Relaxed structures from a DFT study of a free-standing (010) film of 6 cation layers cut from polar orthorhombic (Pca21) ZrO2; polar axis c, with 1 H2O taken up on each face per 27 Å² cell

They can include metastable forms, forms that only their symmetry keeps from distorting, and reference structures, such as a clean host or a free molecule. Many lattices were held, and may come from another functional. Learned potentials proposed many of the starting structures, and made any amorphous part.

A film (4 H, 26 O and 12 Zr atoms), relaxed in r2SCAN+rVV10:
42
Lattice="5.0847 0 0 0 5.2732 0 0 0 31.5" pbc="T T F"
H 0.883 4.54 7.018
O 1.268 4.246 7.848
H 1.596 2.72 8.064
O 4.572 1.056 8.532
O 2.027 1.923 8.493
Zr 1.09 0.272 9.43
Zr 3.714 2.398 9.673
O 4.974 3.907 10.441
O 2.426 4.066 10.465
O 2.458 1.312 10.922
O 5.004 1.356 11.023
Zr 1.188 2.867 11.875
Zr 3.71 5.098 11.866
O 3.083 3.317 12.829
O 0.523 4.604 12.846
O 3.087 0.687 13.607
O 0.563 1.988 13.63
Zr 1.201 0.194 14.579
Zr 3.752 2.475 14.582
O 5.019 3.895 15.547
O 2.476 4.043 15.535
O 5.018 1.257 15.968
O 2.477 1.405 15.956
Zr 1.21 2.825 16.92
Zr 3.744 5.106 16.925
O 3.104 3.314 17.874
O 0.544 4.613 17.897
O 3.065 0.699 18.656
O 0.54 1.985 18.674
Zr 1.17 0.206 19.637
Zr 3.732 2.438 19.628
O 2.463 3.947 20.481
O 5.003 3.989 20.582
O 4.97 1.235 21.039
O 2.434 1.395 21.06
Zr 1.174 2.901 21.83
Zr 3.634 5.027 22.074
O 4.575 3.379 23.014
O 2.035 4.24 22.973
H 4.139 2.583 23.439
O 3.799 1.062 23.651
H 3.413 0.771 24.482

A film (4 H, 26 O and 12 Zr atoms), relaxed in r2SCAN+rVV10:
42
Lattice="5.0847 0 0 0 5.2732 0 0 0 31.1" pbc="T T F"
H 0.882 4.544 6.979
O 1.269 4.251 7.809
H 1.604 2.727 8.023
O 4.583 1.067 8.488
O 2.038 1.931 8.451
Zr 1.099 0.282 9.388
Zr 3.724 2.406 9.631
O 4.983 3.915 10.401
O 2.436 4.075 10.423
O 2.468 1.321 10.881
O 5.013 1.363 10.98
Zr 1.197 2.874 11.833
Zr 3.719 5.105 11.826
O 3.087 3.327 12.79
O 0.528 4.611 12.808
O 3.093 0.696 13.567
O 0.568 1.993 13.586
Zr 1.21 0.204 14.539
Zr 3.762 2.487 14.541
O 5.028 3.9 15.51
O 2.483 4.058 15.508
O 5.028 1.267 15.926
O 2.485 1.428 15.914
Zr 1.214 2.842 16.884
Zr 3.749 5.134 16.894
O 3.074 3.346 17.871
O 0.544 4.617 17.867
O 3.088 0.712 18.602
O 0.512 1.983 18.634
Zr 1.159 0.238 19.61
Zr 3.77 2.513 19.591
O 2.503 4.032 20.55
O 5.04 4.029 20.579
O 2.415 1.483 20.841
O 4.979 1.313 21.133
Zr 1.252 2.931 21.936
Zr 3.557 5.169 21.997
O 2.042 4.377 23.004
O 4.594 3.585 23.06
O 2.811 1.62 23.264
H 3.925 2.92 23.358
H 2.509 1.3 24.121

A film (4 H, 26 O and 12 Zr atoms), relaxed in r2SCAN+rVV10:
42
Lattice="5.0847 0 0 0 5.2732 0 0 0 30.9" pbc="T T F"
H 0.887 4.521 7.022
O 1.274 4.227 7.852
H 1.621 2.706 8.064
O 4.603 1.05 8.53
O 2.059 1.911 8.491
Zr 1.118 0.263 9.429
Zr 3.744 2.39 9.673
O 5.004 3.897 10.446
O 2.456 4.058 10.464
O 2.489 1.304 10.921
O 5.034 1.345 11.021
Zr 1.219 2.856 11.876
Zr 3.74 5.089 11.867
O 3.109 3.312 12.834
O 0.547 4.592 12.851
O 3.115 0.685 13.603
O 0.593 1.979 13.629
Zr 1.238 0.18 14.577
Zr 3.791 2.469 14.583
O 2.518 4.046 15.543
O 5.055 3.879 15.569
O 5.055 1.228 15.956
O 2.518 1.402 15.959
Zr 1.245 2.797 16.931
Zr 3.772 5.099 16.934
O 3.103 3.336 17.913
O 0.51 4.579 17.95
O 0.554 1.981 18.623
O 3.056 0.725 18.668
Zr 1.267 0.123 19.616
Zr 3.785 2.433 19.66
O 2.495 3.946 20.538
O 5.047 1.106 20.813
O 5.019 3.819 20.795
O 2.521 1.348 21.249
Zr 3.809 5.078 22.04
Zr 1.223 2.812 22.084
O 2.625 3.816 23.068
O 4.873 1.581 23.207
O 0.137 4.231 23.355
H 0.732 4.822 23.823
H 4.448 2.129 23.878
